Relaxed point defects in Sc5N4Zr5 (P-3m1)

Each is one defect in a periodic cell, named by the atoms that it adds and removes. Nearby atoms may have rearranged, and its site needn't be the most stable one. Unless it was free, the lattice is the bulk crystal's, which may come from another functional.

One N vacancy (N27Sc35Zr35), relaxed in r2SCAN:
97
Lattice="-8.0248 -2.7799 0 6.4198 -5.5597 0 0 0 26.1065" pbc="T T T"
Sc 3.228 -5.559 -0.002
Sc -3.278 -5.52 0.049
Sc 0.068 -5.52 0.049
Sc -4.825 -2.765 -0.002
Sc -1.613 -2.796 -0.002
Sc 1.605 -2.78 -0.002
Sc 0 -0.079 0.049
N -0.008 -7.408 1.302
N -4.81 -4.638 1.303
N -1.606 -4.642 1.302
N 1.599 -4.635 1.303
N 4.823 -4.629 1.302
N -3.21 -1.853 1.313
N 0.001 -1.847 1.303
Sc -1.605 -6.486 2.525
Sc 1.614 -6.491 2.55
Sc -6.412 -3.709 2.554
Sc -3.21 -3.696 2.55
Sc -0.002 -3.698 2.554
Sc 3.203 -3.712 2.554
Sc -1.614 -0.932 2.55
N -3.212 -5.559 3.95
N 0.002 -5.558 3.95
N 3.209 -5.559 3.94
N -4.815 -2.781 3.94
N -1.604 -2.779 3.94
N 1.605 -2.78 3.94
N 0 -0.002 3.95
Sc -0.001 -7.411 5.076
Sc -4.814 -4.633 5.083
Sc -1.606 -4.635 5.076
Sc 1.605 -4.634 5.083
Sc 4.817 -4.633 5.076
Sc -3.21 -1.853 5.089
Sc -0.001 -1.853 5.083
Zr -3.209 -5.56 7.901
Zr 0 -5.56 7.901
Zr 3.211 -5.559 7.899
Zr -4.816 -2.779 7.899
Zr -1.605 -2.781 7.899
Zr 1.605 -2.78 7.901
Zr 0 0 7.901
Zr 0 -7.413 10.446
Zr -4.814 -4.632 10.448
Zr -1.605 -4.633 10.446
Zr 1.605 -4.634 10.448
Zr 4.815 -4.633 10.446
Zr -3.21 -1.853 10.448
Zr -0.001 -1.853 10.448
Zr -3.211 -5.56 13.054
Zr 0.001 -5.559 13.054
Zr 3.21 -5.561 13.052
Zr -4.814 -2.779 13.052
Zr -1.606 -2.78 13.052
Zr 1.605 -2.78 13.052
Zr 0 -0.001 13.054
Zr -1.605 -6.486 15.664
Zr 1.604 -6.486 15.657
Zr -6.421 -3.706 15.657
Zr -3.21 -3.707 15.657
Zr 0 -3.708 15.657
Zr 3.211 -3.706 15.657
Zr -1.604 -0.926 15.657
Zr -3.211 -5.56 18.209
Zr 0 -5.559 18.209
Zr 3.21 -5.559 18.207
Zr -4.816 -2.78 18.207
Zr -1.604 -2.78 18.207
Zr 1.605 -2.78 18.202
Zr 0 0 18.209
Sc 1.615 -6.476 21.008
Sc -6.422 -3.714 21.013
Sc -3.224 -3.703 21.008
Sc 0.008 -3.705 21.013
Sc 3.205 -3.701 21.013
Sc -1.601 -0.94 21.008
Sc -1.605 -6.486 21.06
N -1.605 -8.337 22.17
N -3.207 -5.562 22.17
N -0.003 -5.561 22.17
N 3.221 -5.557 22.178
N -4.823 -2.772 22.178
N -1.608 -2.791 22.178
N 1.605 -2.78 22.156
Sc 0.071 -7.453 23.518
Sc 4.744 -4.674 23.518
Sc -1.605 -4.551 23.518
Sc -4.803 -4.644 23.564
Sc 1.59 -4.638 23.564
Sc -3.21 -1.853 23.559
Sc 0.003 -1.838 23.564
N 1.59 -6.486 24.8
N -6.425 -3.697 24.799
N -3.203 -3.72 24.8
N -0.005 -3.716 24.799
N 3.221 -3.706 24.799
N -1.597 -0.914 24.8
